Relaxed point defects in Mo3N2 (R-3m)

Each is one defect in a periodic cell, named by the atoms that it adds and removes. Nearby atoms may have rearranged, and its site needn't be the most stable one. Unless it was free, the lattice is the bulk crystal's, which may come from another functional.

Zn in place of one Mo atom (Mo47N32Zn), relaxed in r2SCAN:
80
Lattice="5.7016 -3.2918 -7.9598 0 6.5836 -7.9598 5.7016 3.2918 7.9598" pbc="T T T"
Mo 5.702 3.292 -15.852
Zn 5.702 3.292 -12.915
Mo 5.702 1.662 -10.763
Mo 4.29 4.107 -10.763
Mo 7.113 4.107 -10.763
N 5.702 -1.622 -9.416
N 4.275 0.839 -9.434
N 7.128 0.839 -9.434
N 2.864 3.283 -9.434
N 8.539 3.283 -9.434
N 1.446 5.749 -9.416
N 9.957 5.749 -9.416
N 4.29 5.754 -9.434
N 7.113 5.754 -9.434
N 5.702 3.292 -9.304
Mo 4.306 -0.783 -7.958
Mo 7.098 -0.783 -7.958
Mo 5.702 1.582 -7.958
Mo 1.475 4.12 -7.958
Mo 4.221 4.147 -7.958
Mo 7.182 4.147 -7.958
Mo 9.929 4.12 -7.958
Mo 2.871 6.538 -7.958
Mo 8.533 6.538 -7.958
N 5.702 -0.03 -6.475
N 4.278 2.47 -6.517
N 7.126 2.47 -6.517
N 5.702 4.936 -6.517
N 2.825 4.953 -6.475
N 8.578 4.953 -6.475
Mo 5.702 1.646 -5.153
Mo 4.276 4.115 -5.153
Mo 7.127 4.115 -5.153
Mo 4.268 -0.852 -5.147
Mo 7.135 -0.852 -5.147
Mo 2.85 1.645 -5.148
Mo 8.554 1.645 -5.148
Mo 1.396 4.123 -5.147
Mo 10.007 4.123 -5.147
Mo 2.83 6.605 -5.147
Mo 5.702 6.585 -5.148
Mo 8.574 6.605 -5.147
Mo 2.849 0.004 -2.815
Mo 5.702 -0.003 -2.827
Mo 8.554 0.004 -2.815
Mo 1.428 2.465 -2.815
Mo 4.279 2.47 -2.818
Mo 7.124 2.47 -2.818
Mo 9.975 2.465 -2.815
Mo 2.848 4.939 -2.827
Mo 5.702 4.935 -2.818
Mo 8.555 4.939 -2.827
Mo 4.28 7.406 -2.815
Mo 7.123 7.406 -2.815
N 5.702 1.644 -1.457
N 4.275 4.116 -1.457
N 7.128 4.116 -1.457
N 2.847 1.644 -1.441
N 8.556 1.644 -1.441
N 5.702 6.588 -1.441
Mo 5.702 -0.001 -0.006
Mo 4.292 2.478 -0.005
Mo 7.111 2.478 -0.005
Mo 2.85 4.938 -0.006
Mo 5.702 4.919 -0.005
Mo 8.553 4.938 -0.006
N 1.439 0.831 1.339
N 9.964 0.831 1.339
N 5.702 8.214 1.339
N 4.278 0.821 1.461
N 7.126 0.821 1.461
N 2.849 3.294 1.461
N 5.702 3.292 1.452
N 8.554 3.294 1.461
N 4.273 5.761 1.461
N 7.13 5.761 1.461
Mo 4.285 2.474 2.816
Mo 7.119 2.474 2.816
Mo 5.702 4.928 2.816
Mo 5.702 3.292 5.19

Zn in place of one N atom (Mo48N31Zn), relaxed in r2SCAN:
80
Lattice="5.7016 -3.2918 -7.9598 0 6.5836 -7.9598 5.7016 3.2918 7.9598" pbc="T T T"
Mo 5.702 3.292 -15.914
Mo 5.702 3.292 -13.118
Mo 5.702 1.492 -10.902
Mo 4.142 4.192 -10.902
Mo 7.261 4.192 -10.902
N 5.702 -1.652 -9.407
N 4.287 0.814 -9.429
N 7.116 0.814 -9.429
N 2.848 3.306 -9.429
Zn 5.702 3.292 -9.404
N 8.555 3.306 -9.429
N 1.42 5.764 -9.407
N 4.263 5.756 -9.429
N 7.14 5.756 -9.429
N 9.983 5.764 -9.407
Mo 4.282 -0.811 -7.957
Mo 7.121 -0.811 -7.957
Mo 1.439 4.114 -7.957
Mo 9.964 4.114 -7.957
Mo 2.858 6.572 -7.957
Mo 8.545 6.572 -7.957
Mo 5.702 1.47 -7.89
Mo 4.124 4.203 -7.89
Mo 7.279 4.203 -7.89
N 5.702 -0.045 -6.454
N 4.266 2.463 -6.51
N 7.137 2.463 -6.51
N 5.702 4.949 -6.51
N 2.812 4.96 -6.454
N 8.591 4.96 -6.454
Mo 4.259 -0.821 -5.156
Mo 7.144 -0.821 -5.156
Mo 1.419 4.099 -5.156
Mo 9.984 4.099 -5.156
Mo 2.861 6.597 -5.156
Mo 8.542 6.597 -5.156
Mo 2.849 1.645 -5.149
Mo 8.554 1.645 -5.149
Mo 5.702 1.653 -5.134
Mo 4.282 4.111 -5.134
Mo 7.121 4.111 -5.134
Mo 5.702 6.586 -5.149
Mo 2.826 0.028 -2.808
Mo 5.702 -0.004 -2.807
Mo 8.577 0.028 -2.808
Mo 1.438 2.433 -2.808
Mo 9.966 2.433 -2.808
Mo 4.281 2.472 -2.808
Mo 7.122 2.472 -2.808
Mo 2.847 4.94 -2.807
Mo 5.702 4.932 -2.808
Mo 8.556 4.94 -2.807
Mo 4.313 7.414 -2.808
Mo 7.09 7.414 -2.808
N 5.702 1.644 -1.457
N 4.274 4.116 -1.457
N 7.129 4.116 -1.457
N 2.859 1.651 -1.423
N 8.544 1.651 -1.423
N 5.702 6.574 -1.423
Mo 5.702 0.002 -0.004
Mo 4.286 2.475 0.003
Mo 7.117 2.475 0.003
Mo 2.852 4.937 -0.004
Mo 5.702 4.926 0.003
Mo 8.551 4.937 -0.004
N 1.441 0.832 1.449
N 4.283 0.826 1.447
N 7.12 0.826 1.447
N 9.962 0.832 1.449
N 2.857 3.297 1.447
N 8.546 3.297 1.447
N 4.275 5.753 1.447
N 7.128 5.753 1.447
N 5.702 8.211 1.449
N 5.702 3.292 1.466
Mo 4.277 2.469 2.814
Mo 7.126 2.469 2.814
Mo 5.702 4.937 2.814
Mo 5.702 3.292 5.152
